Relaxed surfaces of Ta7Fe6 (R-3m)

Miller indices refer to the conventional cell with roughly a = 4.9 Å, c = 27.0 Å. A slab's termination, or an adsorbate's site, needn't be the most stable one. Unless it was free, the lattice is the bulk crystal's, which may come from another functional.

A (0001) slab (12 Fe and 14 Ta atoms, net moment 0.2 μB), relaxed in r2SCAN with the first 12 atoms held:
26
Lattice="4.928 0 0 -2.464 4.2678 0 0 0 31.5336" pbc="T T F"
Ta 0 0 12.468
Ta 2.464 1.423 12.468
Ta 0 2.845 13.771
Fe 1.25 0.722 14.917
Fe 3.678 0.722 14.917
Fe 2.464 2.824 14.917
Ta 0 2.845 16.616
Ta 0 0 17.051
Ta 2.464 1.423 17.485
Fe 0 1.444 19.184
Fe -1.214 3.546 19.184
Fe 1.214 3.546 19.184
Ta 0 0 7.722
Ta 2.464 1.423 7.716
Ta 0 2.845 8.433
Fe 1.233 0.712 10.014
Fe 3.695 0.712 10.014
Fe 2.464 2.844 10.014
Ta 0 2.845 11.176
Ta 2.464 1.423 20.318
Ta 0 0 21.598
Ta 0 2.845 21.601
Ta 2.464 1.423 22.992
Fe 0 1.422 23.958
Fe -1.232 3.557 23.958
Fe 1.232 3.557 23.958

A (10-11) slab (18 Fe and 21 Ta atoms, net moment 1 μB), relaxed in r2SCAN with the first 13 atoms held:
39
Lattice="4.928 0 0 -2.464 9.2761 0 0 0 26.7824" pbc="T T F"
Ta 2.464 5.183 11.667
Fe -1.25 7.712 11.984
Fe 1.25 7.712 11.984
Ta 2.464 0.655 12.37
Fe 1.214 2.874 12.756
Fe 3.714 2.874 12.756
Ta 0 5.402 13.073
Ta 0 0.443 13.843
Fe 0 8.044 14.124
Ta 2.464 6.908 14.279
Ta 2.464 4.332 14.679
Fe 0 3.196 14.834
Ta 2.464 1.52 15.115
Ta 0 4.504 7.712
Fe -1.221 6.931 7.823
Fe 1.221 6.931 7.823
Ta 2.464 9.27 8.009
Fe 1.217 2.203 8.577
Fe 3.711 2.203 8.577
Ta 2.464 4.706 8.936
Ta 0 9.096 9.487
Fe 2.464 7.44 9.876
Ta 0 6.274 10.101
Ta 0 3.668 10.503
Fe 2.464 2.53 10.643
Ta 0 0.81 10.822
Ta 0 5.822 15.898
Fe -1.21 8.341 16.206
Fe 1.21 8.341 16.206
Ta 0 1.285 16.556
Fe 1.249 3.523 16.953
Fe 3.679 3.523 16.953
Ta 2.464 6.062 17.409
Ta 2.464 1.111 18.003
Ta 0 7.536 18.365
Fe 2.464 8.728 18.419
Ta 0 4.933 18.768
Fe 2.464 3.634 19.046
Ta 0 2.234 19.125

A (01-15) slab (24 Fe and 28 Ta atoms), relaxed in r2SCAN:
52
Lattice="4.928 0 0 2.464 11.6025 0 0 0 28.002" pbc="T T F"
Fe 1.185 5.148 7.586
Fe 3.743 5.148 7.586
Ta 4.928 2.557 8.245
Ta 2.464 9.042 8.267
Ta 4.928 7.405 8.566
Ta 2.464 1.059 8.707
Fe 4.928 10.156 8.863
Fe 2.464 3.683 9.073
Ta 2.464 6.515 9.618
Ta 2.464 11.582 9.732
Ta 4.928 4.59 9.926
Fe 3.711 8.884 10.488
Fe 6.145 8.884 10.488
Fe 1.236 2.322 10.751
Fe 3.692 2.322 10.751
Ta 4.928 11.374 11.377
Ta 4.928 6.644 11.494
Ta 2.464 4.712 11.772
Fe 2.464 7.552 12.202
Ta 2.464 10.154 12.285
Fe 4.928 1.102 12.462
Ta 4.928 3.866 12.888
Ta 2.464 1.992 13.17
Ta 4.928 8.939 13.185
Fe 3.674 6.248 13.848
Fe 6.183 6.248 13.848
Fe 3.719 11.382 14.154
Fe 6.137 11.382 14.154
Ta 2.464 4.036 14.832
Ta 2.464 8.691 14.818
Ta 4.928 2.162 15.114
Fe 4.928 4.926 15.54
Ta 4.928 7.476 15.718
Fe 4.928 10.078 15.8
Ta 2.464 1.316 16.23
Ta 2.464 10.986 16.508
Ta 2.464 6.255 16.626
Fe 1.236 3.706 17.252
Fe 3.692 3.706 17.252
Fe 3.681 8.746 17.514
Fe 6.175 8.746 17.514
Ta 4.928 1.437 18.076
Ta 4.928 6.047 18.271
Ta 4.928 11.116 18.384
Fe 2.464 2.343 18.929
Fe 2.464 7.471 19.136
Ta 2.464 4.965 19.296
Ta 2.464 10.226 19.436
Ta 4.928 8.588 19.733
Ta 4.928 3.469 19.758
Fe 1.185 0.879 20.416
Fe 3.743 0.879 20.416

A (11-20) slab (30 Fe and 35 Ta atoms, net moment 1 μB), relaxed in r2SCAN:
65
Lattice="8.5356 0 0 2.8452 9.1664 0 0 0 27.2565" pbc="T T F"
Fe 7.899 1.935 7.606
Fe 7.945 6.901 7.558
Ta 4.205 0.066 8.58
Fe 5.685 6.982 8.678
Ta 1.341 0.357 8.807
Fe 5.737 2.182 8.757
Ta 4.297 4.568 8.816
Ta 7.136 4.557 8.803
Ta 9.854 8.78 8.759
Ta 1.445 3.234 8.864
Ta 10.003 5.896 8.866
Fe 3.573 7.048 9.8
Fe 3.564 2.13 9.865
Fe 7.818 2.16 9.962
Fe 7.82 7.093 9.96
Ta 5.639 0.438 11.123
Ta 5.692 8.771 11.111
Ta 8.505 0.005 11.175
Fe 1.455 2.136 11.183
Ta 5.678 3.296 11.199
Ta 2.882 4.598 11.174
Ta 8.523 4.606 11.193
Ta 5.676 5.919 11.173
Fe 9.933 7.037 11.181
Fe 3.548 2.142 12.375
Fe 7.806 2.145 12.429
Fe 3.565 7.055 12.414
Fe 7.823 7.054 12.383
Ta 4.255 0.013 13.628
Ta 1.424 0.434 13.628
Fe 5.705 2.13 13.628
Ta 1.427 3.282 13.628
Ta 4.271 4.596 13.628
Ta 7.1 4.618 13.628
Ta 9.96 5.906 13.628
Fe 5.655 7.066 13.628
Ta 9.943 8.762 13.628
Fe 7.806 2.145 14.827
Fe 3.565 7.055 14.843
Fe 3.548 2.142 14.882
Fe 7.823 7.054 14.873
Ta 8.505 0.005 16.082
Ta 5.639 0.438 16.133
Fe 1.455 2.136 16.073
Ta 5.678 3.296 16.057
Ta 2.882 4.598 16.083
Ta 8.523 4.606 16.063
Ta 5.676 5.919 16.083
Fe 9.933 7.037 16.076
Ta 5.692 8.771 16.145
Fe 7.818 2.16 17.295
Fe 7.82 7.093 17.296
Fe 3.564 2.13 17.391
Fe 3.573 7.048 17.457
Ta 1.341 0.357 18.449
Ta 1.445 3.234 18.393
Ta 4.297 4.568 18.44
Ta 10.003 5.896 18.39
Fe 5.737 2.182 18.499
Ta 7.136 4.557 18.453
Ta 9.854 8.78 18.498
Fe 5.685 6.982 18.578
Ta 4.205 0.066 18.676
Fe 7.899 1.935 19.65
Fe 7.945 6.901 19.698

A (1 0 -1 10) slab (30 Fe and 35 Ta atoms, net moment 0.8 μB), relaxed in r2SCAN with the first 21 atoms held:
65
Lattice="4.928 0 0 0 16.9234 0 0 0 26.1942" pbc="T T F"
Ta 2.464 6.215 10.938
Fe 1.214 1.825 11.164
Fe 3.714 1.825 11.164
Ta 0 14.441 11.303
Fe 2.464 10.705 11.809
Ta 0 7.175 12.073
Fe 2.464 3.645 12.337
Ta 0 16.833 12.844
Fe 1.214 12.525 12.982
Fe 3.714 12.525 12.982
Ta 2.464 8.136 13.209
Ta 0 9.802 13.249
Ta 2.464 14.931 13.169
Ta 0 3.007 13.289
Fe 1.25 5.413 13.476
Fe 3.678 5.413 13.476
Ta 2.464 1.105 13.614
Fe 0 14.292 14.121
Ta 2.464 10.763 14.385
Fe 0 7.233 14.649
Ta 2.464 3.497 15.155
Ta 0 0.003 7.534
Fe 2.464 13.213 7.794
Fe 1.223 5.427 8.428
Fe 3.705 5.427 8.428
Ta 0 9.691 8.424
Ta 2.464 7.938 8.551
Ta 0 12.774 8.608
Ta 2.464 0.82 8.693
Ta 0 2.517 8.73
Fe 1.246 15.148 8.865
Fe 3.682 15.148 8.865
Ta 2.464 10.859 9.071
Fe 0 7.211 9.475
Ta 2.464 3.554 9.636
Fe 0 0.038 10.023
Ta 2.464 13.222 10.544
Fe 1.258 8.944 10.709
Fe 3.67 8.944 10.709
Ta 0 4.515 10.875
Ta 0 11.385 10.861
Ta 2.464 16.343 11.009
Fe 1.246 16.124 15.296
Fe 3.682 16.124 15.296
Ta 0 1.592 15.446
Ta 0 11.723 15.548
Ta 2.464 6.561 15.587
Ta 2.464 13.426 15.583
Fe 1.206 8.997 15.752
Fe 3.722 8.997 15.752
Ta 0 4.714 15.908
Fe 2.464 0.949 16.548
Ta 0 14.412 16.815
Fe 2.464 10.724 16.989
Ta 0 7.088 17.376
Fe 1.198 2.785 17.581
Fe 3.73 2.785 17.581
Ta 0 0.22 17.689
Ta 2.464 15.406 17.68
Ta 2.464 5.169 17.821
Ta 0 10.003 17.919
Ta 2.464 8.227 18.042
Fe 1.245 12.521 18.013
Fe 3.683 12.521 18.013
Fe 0 4.694 18.674
